Relaxed surfaces of MgSi2H2Br2 (R-3m)

Miller indices refer to the conventional cell with roughly a = 3.8 Å, c = 33.5 Å. A slab's termination, or an adsorbate's site, needn't be the most stable one. Unless it was free, the lattice is the bulk crystal's, which may come from another functional.

A (0001) slab (2 Br, 2 H, 1 Mg and 2 Si atoms), relaxed in r2SCAN+rVV10 with the first 3 atoms held:
7
Lattice="3.8529 0 0 -1.9265 3.3367 0 0 0 23.3504" pbc="T T F"
Br 0 2.224 10.142
H 1.926 1.112 12.485
Si 1.926 1.112 13.976
Br 0 0 7.156
Mg 1.926 1.112 8.65
Si 0 0 14.698
H 0 0 16.192

A (0 1 -1 11) slab (10 Br, 10 H, 5 Mg and 10 Si atoms), relaxed in r2SCAN+rVV10:
35
Lattice="3.8529 0 0 1.9265 16.7047 0 0 0 26.8787" pbc="T T F"
H 3.853 2.326 7.37
Si 3.853 3.47 8.335
Br 3.853 10.129 8.666
Br 3.853 13.66 9.046
H 1.926 0.214 9.198
Mg 1.926 11.988 9.249
Si 1.926 3.347 9.572
Si 1.926 1.121 10.378
H 1.926 4.301 10.71
Br 1.926 7.583 10.835
Mg 3.853 9.389 11.224
Si 3.853 0.776 11.666
Br 1.926 11.207 11.719
H 1.926 14.337 11.749
H 3.853 1.833 12.72
Si 1.926 15.409 12.784
Br 3.853 5.121 13.065
Mg 1.926 6.929 13.439
Br 3.853 8.737 13.814
Si 3.853 15.154 14.094
H 3.853 12.026 14.158
H 3.853 16.226 15.129
Br 1.926 2.651 15.16
Si 3.853 13.082 15.213
Mg 3.853 4.469 15.655
Br 1.926 6.275 16.043
H 1.926 9.557 16.169
Si 1.926 12.738 16.501
Si 1.926 10.512 17.307
Mg 1.926 1.87 17.63
H 1.926 13.644 17.681
Br 3.853 0.199 17.833
Br 3.853 3.729 18.212
Si 3.853 10.388 18.543
H 3.853 11.533 19.509

A (0 1 -1 11) slab (10 Br, 10 H, 5 Mg and 10 Si atoms), relaxed in r2SCAN+rVV10:
35
Lattice="3.8529 0 0 1.9265 16.7047 0 0 0 26.8787" pbc="T T F"
H 3.853 2.245 7.386
Si 3.853 3.424 8.309
Br 3.853 10.103 8.65
Br 3.853 13.636 9.008
Mg 1.926 11.966 9.218
H 1.927 0.192 9.267
Si 1.927 3.335 9.551
Si 1.927 1.134 10.419
H 1.927 4.321 10.662
Br 1.926 7.575 10.835
Mg 3.853 9.382 11.214
Si 3.853 0.804 11.712
Br 1.926 11.203 11.694
H 1.926 14.364 11.731
H 3.853 1.848 12.778
Si 1.926 15.419 12.785
Br 3.853 5.118 13.07
Mg 1.926 6.929 13.439
Br 3.853 8.74 13.809
H 3.853 12.011 14.101
Si 3.853 15.144 14.094
H 3.853 16.199 15.148
Br 1.927 2.655 15.184
Si 3.853 13.055 15.167
Mg 3.853 4.477 15.665
Br 1.927 6.284 16.044
H 1.926 9.538 16.216
Si 1.926 12.725 16.46
Si 1.926 10.524 17.328
H 1.926 13.667 17.612
Mg 1.926 1.893 17.661
Br 3.853 0.222 17.871
Br 3.853 3.756 18.229
Si 3.853 10.434 18.569
H 3.853 11.613 19.493

A (01-18) slab (10 Br, 10 H, 5 Mg and 10 Si atoms), relaxed in r2SCAN+rVV10 with the first 14 atoms held:
35
Lattice="3.8529 0 0 0 14.4406 0 0 0 27.0726" pbc="T T F"
Si 0 2.022 12.028
H 0 13.348 12.416
Br 0 6.413 12.639
Mg 1.926 8.273 12.682
Br 0 10.132 12.724
H 0 3.197 12.947
Si 0 0.082 13.335
Si 1.926 14.407 14.656
H 1.926 11.292 15.044
Br 1.926 4.357 15.267
Mg 0 6.217 15.31
Br 1.926 8.076 15.352
H 1.926 1.141 15.575
Si 1.926 12.467 15.963
H 0 3.254 7.126
Br 0 14.155 7.178
H 0 5.646 7.442
Br 0 10.606 7.413
Mg 1.926 12.543 7.661
Si 0 4.333 8.151
Si 1.926 4.14 9.459
H 1.926 0.994 9.761
Br 1.926 8.472 10
Mg 0 10.322 10.063
Br 1.926 12.201 10.226
H 1.926 5.254 10.449
Si 1.926 2.154 10.7
Si 0 12.395 17.302
H 0 9.288 17.511
Mg 1.926 4.114 17.852
Br 0 6.049 18
H 0 13.623 18.142
Br 0 2.508 18.352
Si 0 10.343 18.574
Si 1.926 11.272 19.575

A (1 0 -1 10) slab (10 Br, 10 H, 5 Mg and 10 Si atoms), relaxed in r2SCAN+rVV10 with the first 14 atoms held:
35
Lattice="3.8529 0 0 0 15.9081 0 0 0 27.7906" pbc="T T F"
H 1.926 6.168 11.678
Br 0 13.863 11.931
Si 0 3.807 12.431
Si 1.926 5.102 12.721
Br 1.926 10.954 13.221
H 0 2.741 13.474
Mg 1.926 13.575 13.769
H 0 8.501 14.064
Br 1.926 0.288 14.317
Si 1.926 6.14 14.817
Si 0 7.435 15.106
Br 0 13.287 15.606
H 1.926 5.074 15.859
Mg 0 0 16.154
Br 0 8.69 7.334
Mg 1.926 9.05 8.967
H 0 3.986 9.275
Br 1.926 11.594 9.541
Si 1.926 1.623 10.15
Si 0 2.866 10.258
Br 0 8.639 10.874
H 1.926 0.681 11.312
Mg 0 11.248 11.389
H 1.926 10.849 16.631
Br 0 2.604 16.68
Si 0 8.423 17.236
Si 1.926 9.71 17.591
Br 1.926 15.55 18.007
H 0 7.304 18.228
Mg 1.926 2.181 18.586
H 0 12.751 18.637
Si 1.926 10.611 19.779
Si 0 11.857 19.836
Br 0 2.538 20.222
H 1.926 9.516 20.786
